Relaxed structures from a DFT study of these cases:
- a 2-atom Ta cluster on TiN(111), with a full layer of NH in the places of the next N
- a single Ta adatom on TiN(111), with a full layer of NH in the places of the next N
- a 3-atom Ta cluster on TiN(111), with a full layer of NH in the places of the next N

They can include metastable forms and reference structures, such as a clean host or a free molecule. Learned potentials proposed many of the starting structures, and made any amorphous part.

A slab (H12N48O12Ta3Ti48, net moment 1 μB), relaxed in r2SCAN+rVV10 with the first 48 atoms held:
123
Lattice="10.3475 0 0 -5.1737 8.9612 0 0 0 28.9" pbc="T T F"
O 1.725 0 2
O 6.898 0 2
O -0.862 1.494 2
O 4.311 1.494 2
O 1.725 2.987 2
O 6.898 2.987 2
O -0.862 4.481 2
O 4.311 4.481 2
O -3.449 5.974 2
O 1.725 5.974 2
O -0.862 7.468 2
O 4.311 7.468 2
Ti 3.449 0 2.95
Ti 8.623 0 2.95
Ti 0.862 1.494 2.95
Ti 6.036 1.494 2.95
Ti -1.725 2.987 2.95
Ti 3.449 2.987 2.95
Ti 0.862 4.481 2.95
Ti 6.036 4.481 2.95
Ti -1.725 5.974 2.95
Ti 3.449 5.974 2.95
Ti -4.312 7.468 2.95
Ti 0.862 7.468 2.95
N 0 0 4.17
N 5.174 0 4.17
N 2.587 1.494 4.17
N 7.761 1.494 4.17
N 0 2.987 4.17
N 5.174 2.987 4.17
N -2.587 4.481 4.17
N 2.587 4.481 4.17
N 0 5.974 4.17
N 5.174 5.974 4.17
N -2.587 7.468 4.17
N 2.587 7.468 4.17
Ti 1.725 0 5.389
Ti 6.898 0 5.389
Ti -0.862 1.494 5.389
Ti 4.311 1.494 5.389
Ti 1.725 2.987 5.389
Ti 6.898 2.987 5.389
Ti -0.862 4.481 5.389
Ti 4.311 4.481 5.389
Ti -3.449 5.974 5.389
Ti 1.725 5.974 5.389
Ti -0.862 7.468 5.389
Ti 4.311 7.468 5.389
N 3.449 0 6.623
N 8.632 0 6.614
N 0.862 1.496 6.611
N 6.04 1.493 6.613
N -1.724 2.987 6.607
N 3.447 2.99 6.611
N 0.859 4.486 6.612
N 6.033 4.475 6.612
N -1.726 5.972 6.611
N 3.45 5.975 6.607
N 0.867 7.469 6.613
N 6.036 7.466 6.611
Ti 0.021 0 7.843
Ti 5.192 0 7.834
Ti 2.578 1.512 7.835
Ti 7.779 1.498 7.831
Ti -0.009 2.994 7.823
Ti 5.168 2.977 7.835
Ti 2.585 4.498 7.826
Ti 7.759 4.464 7.826
Ti -0.006 5.985 7.835
Ti 5.165 5.968 7.823
Ti -2.595 7.449 7.835
Ti 2.605 7.464 7.831
N 1.72 0 9.039
N 6.924 0 9.045
N 4.317 1.498 9.041
N 1.714 3.008 9.046
N 6.888 5.954 9.045
N -0.857 7.464 9.041
N -0.835 1.504 9.055
N 6.894 2.958 9.054
N -0.884 4.501 9.054
N 4.29 4.46 9.054
N 1.72 6.003 9.054
N 4.338 7.458 9.055
Ti 3.436 0 10.136
Ti 8.623 0 10.235
Ti 0.868 4.478 10.223
Ti 6.042 4.484 10.223
Ti 0.867 1.544 10.288
Ti 6.071 1.46 10.292
Ti -1.723 2.991 10.29
Ti 3.409 2.985 10.303
Ti -1.765 5.976 10.303
Ti 3.451 5.971 10.29
Ti 6.04 7.418 10.288
Ti 0.897 7.501 10.292
N 7.788 1.486 11.368
N -0.005 3.022 11.368
N 2.565 4.504 11.365
N 7.738 4.458 11.365
N 5.169 5.94 11.368
N 2.614 7.475 11.368
N 0.044 0 11.5
N 5.208 0 11.494
N 2.57 1.55 11.496
N 5.15 2.935 11.471
N -0.024 6.026 11.471
N -2.604 7.411 11.496
H 5.487 3.499 12.256
H 0.313 5.463 12.256
H 4.57 8.96 12.3
H 7.776 1.496 12.385
H 0.003 3.025 12.384
H 2.567 4.485 12.381
H 7.741 4.477 12.381
H 5.177 5.937 12.385
H 2.601 7.466 12.385
Ta 1.87 0 12.571
Ta 4.258 1.386 12.649
Ta -0.915 7.575 12.649
H 3.375 0 13.861
H 4.818 2.255 14.154
H -0.354 6.708 14.155

A slab (H12N48O12Ta3Ti48, net moment 0.4 μB), relaxed in RPBE with the first 48 atoms held:
123
Lattice="10.3475 0 0 -5.1737 8.9612 0 0 0 28.9" pbc="T T F"
O 1.725 0 2
O 6.898 0 2
O -0.862 1.494 2
O 4.311 1.494 2
O 1.725 2.987 2
O 6.898 2.987 2
O -0.862 4.481 2
O 4.311 4.481 2
O -3.449 5.974 2
O 1.725 5.974 2
O -0.862 7.468 2
O 4.311 7.468 2
Ti 3.449 0 2.95
Ti 8.623 0 2.95
Ti 0.862 1.494 2.95
Ti 6.036 1.494 2.95
Ti -1.725 2.987 2.95
Ti 3.449 2.987 2.95
Ti 0.862 4.481 2.95
Ti 6.036 4.481 2.95
Ti -1.725 5.974 2.95
Ti 3.449 5.974 2.95
Ti -4.312 7.468 2.95
Ti 0.862 7.468 2.95
N 0 0 4.17
N 5.174 0 4.17
N 2.587 1.494 4.17
N 7.761 1.494 4.17
N 0 2.987 4.17
N 5.174 2.987 4.17
N -2.587 4.481 4.17
N 2.587 4.481 4.17
N 0 5.974 4.17
N 5.174 5.974 4.17
N -2.587 7.468 4.17
N 2.587 7.468 4.17
Ti 1.725 0 5.389
Ti 6.898 0 5.389
Ti -0.862 1.494 5.389
Ti 4.311 1.494 5.389
Ti 1.725 2.987 5.389
Ti 6.898 2.987 5.389
Ti -0.862 4.481 5.389
Ti 4.311 4.481 5.389
Ti -3.449 5.974 5.389
Ti 1.725 5.974 5.389
Ti -0.862 7.468 5.389
Ti 4.311 7.468 5.389
N 8.632 0 6.647
N 0.863 1.495 6.643
N 6.041 1.492 6.646
N -1.724 2.986 6.64
N 3.448 2.989 6.643
N 0.859 4.487 6.644
N 6.033 4.475 6.644
N -1.726 5.973 6.643
N 3.45 5.976 6.64
N -4.311 7.466 6.643
N 0.867 7.47 6.646
N 3.449 0 6.656
Ti 0.019 0 7.897
Ti 5.19 0 7.893
Ti 2.578 1.513 7.891
Ti 7.783 1.497 7.889
Ti -0.007 2.995 7.878
Ti 5.169 2.977 7.892
Ti 2.585 4.499 7.878
Ti 7.759 4.463 7.878
Ti -0.005 5.985 7.892
Ti 5.167 5.967 7.878
Ti -2.595 7.449 7.891
Ti 2.609 7.465 7.889
N 1.726 0 9.114
N 6.918 0 9.121
N -0.835 1.502 9.129
N 4.317 1.494 9.115
N 1.717 3.001 9.121
N 6.891 2.958 9.128
N -0.883 4.505 9.128
N 4.291 4.457 9.128
N 1.718 6.003 9.128
N 6.891 5.96 9.121
N -0.857 7.468 9.115
N 4.339 7.46 9.129
Ti 3.439 0 10.243
Ti 8.617 0 10.325
Ti 0.873 4.468 10.31
Ti 6.047 4.494 10.31
Ti 0.856 1.537 10.379
Ti 6.069 1.462 10.394
Ti -1.724 2.995 10.375
Ti 3.416 2.977 10.398
Ti -1.758 5.984 10.399
Ti 3.45 5.967 10.375
Ti 6.03 7.425 10.379
Ti 0.895 7.499 10.394
N 7.788 1.49 11.486
N -0.005 3.021 11.486
N 2.566 4.501 11.482
N 7.74 4.461 11.483
N 5.169 5.94 11.486
N 2.614 7.471 11.486
N 5.218 0 11.65
N 2.572 1.545 11.63
N 5.153 2.94 11.61
N -0.021 6.021 11.61
N -2.602 7.417 11.631
N 0.025 0 11.659
H 9.679 0.001 12.426
H 5.501 3.531 12.375
H 0.327 5.431 12.375
H 7.783 1.507 12.508
H -0.008 3.024 12.507
H 2.571 4.493 12.504
H 7.745 4.469 12.504
H 5.166 5.938 12.507
H 2.61 7.455 12.508
Ta 1.859 0 12.701
Ta 4.267 1.403 12.803
Ta -0.907 7.559 12.803
H 3.317 0 14.028
H 4.819 2.256 14.342
H -0.352 6.707 14.341

A slab (H12N48O12Ta3Ti48), relaxed in PBEsol with the first 48 atoms held:
123
Lattice="10.3475 0 0 -5.1737 8.9612 0 0 0 28.9" pbc="T T F"
O 1.725 0 2
O 6.898 0 2
O -0.862 1.494 2
O 4.311 1.494 2
O 1.725 2.987 2
O 6.898 2.987 2
O -0.862 4.481 2
O 4.311 4.481 2
O -3.449 5.974 2
O 1.725 5.974 2
O -0.862 7.468 2
O 4.311 7.468 2
Ti 3.449 0 2.95
Ti 8.623 0 2.95
Ti 0.862 1.494 2.95
Ti 6.036 1.494 2.95
Ti -1.725 2.987 2.95
Ti 3.449 2.987 2.95
Ti 0.862 4.481 2.95
Ti 6.036 4.481 2.95
Ti -1.725 5.974 2.95
Ti 3.449 5.974 2.95
Ti -4.312 7.468 2.95
Ti 0.862 7.468 2.95
N 0 0 4.17
N 5.174 0 4.17
N 2.587 1.494 4.17
N 7.761 1.494 4.17
N 0 2.987 4.17
N 5.174 2.987 4.17
N -2.587 4.481 4.17
N 2.587 4.481 4.17
N 0 5.974 4.17
N 5.174 5.974 4.17
N -2.587 7.468 4.17
N 2.587 7.468 4.17
Ti 1.725 0 5.389
Ti 6.898 0 5.389
Ti -0.862 1.494 5.389
Ti 4.311 1.494 5.389
Ti 1.725 2.987 5.389
Ti 6.898 2.987 5.389
Ti -0.862 4.481 5.389
Ti 4.311 4.481 5.389
Ti -3.449 5.974 5.389
Ti 1.725 5.974 5.389
Ti -0.862 7.468 5.389
Ti 4.311 7.468 5.389
N 3.45 0 6.611
N 8.632 0 6.602
N 0.865 1.493 6.599
N 6.039 1.491 6.604
N -1.724 2.986 6.594
N 3.447 2.988 6.599
N 0.86 4.484 6.599
N 6.034 4.477 6.599
N -1.726 5.973 6.599
N 3.45 5.976 6.595
N -4.309 7.468 6.599
N 0.865 7.471 6.604
Ti 0.019 0 7.829
Ti 5.189 0 7.819
Ti 2.585 1.509 7.812
Ti 7.779 1.499 7.811
Ti -0.009 2.988 7.795
Ti 5.172 2.984 7.811
Ti 2.589 4.496 7.803
Ti 7.762 4.465 7.803
Ti -0.002 5.977 7.811
Ti 5.165 5.974 7.795
Ti -2.589 7.453 7.813
Ti 2.605 7.463 7.811
N 1.723 0 8.999
N 6.924 0 9.01
N -0.835 1.504 9.022
N 4.315 1.497 9.006
N 1.715 3.009 9.014
N 6.894 2.958 9.018
N -0.881 4.501 9.018
N 4.292 4.461 9.018
N 1.721 6.004 9.018
N 6.888 5.953 9.014
N -0.859 7.465 9.006
N 4.339 7.458 9.022
Ti 3.413 0 10.12
Ti 8.622 0 10.191
Ti 6.071 1.455 10.249
Ti 0.867 1.552 10.243
Ti -1.722 2.989 10.239
Ti 0.865 4.488 10.18
Ti 6.039 4.473 10.18
Ti 3.452 5.972 10.239
Ti 6.041 7.41 10.243
Ti 0.897 7.506 10.249
Ti 3.408 2.974 10.272
Ti -1.766 5.987 10.272
N 7.793 1.488 11.324
N -0.007 3.026 11.323
N 7.737 4.449 11.318
N 2.563 4.513 11.318
N 5.166 5.935 11.323
N 2.619 7.474 11.324
N 5.164 2.955 11.433
N -0.01 6.006 11.433
N 0.02 0 11.476
N 5.254 0 11.493
N 2.552 1.602 11.483
N -2.622 7.359 11.483
H 9.666 0.001 12.245
H 5.524 3.533 12.214
H 0.35 5.43 12.214
H 7.761 1.501 12.349
H 0.005 3.024 12.348
H 2.576 4.479 12.341
H 7.75 4.483 12.341
H 5.178 5.937 12.348
H 2.587 7.46 12.349
Ta 1.848 0 12.428
Ta 4.281 1.421 12.545
Ta -0.893 7.542 12.545
H 3.362 0.001 13.714
H 4.835 2.237 14.088
H -0.34 6.724 14.088
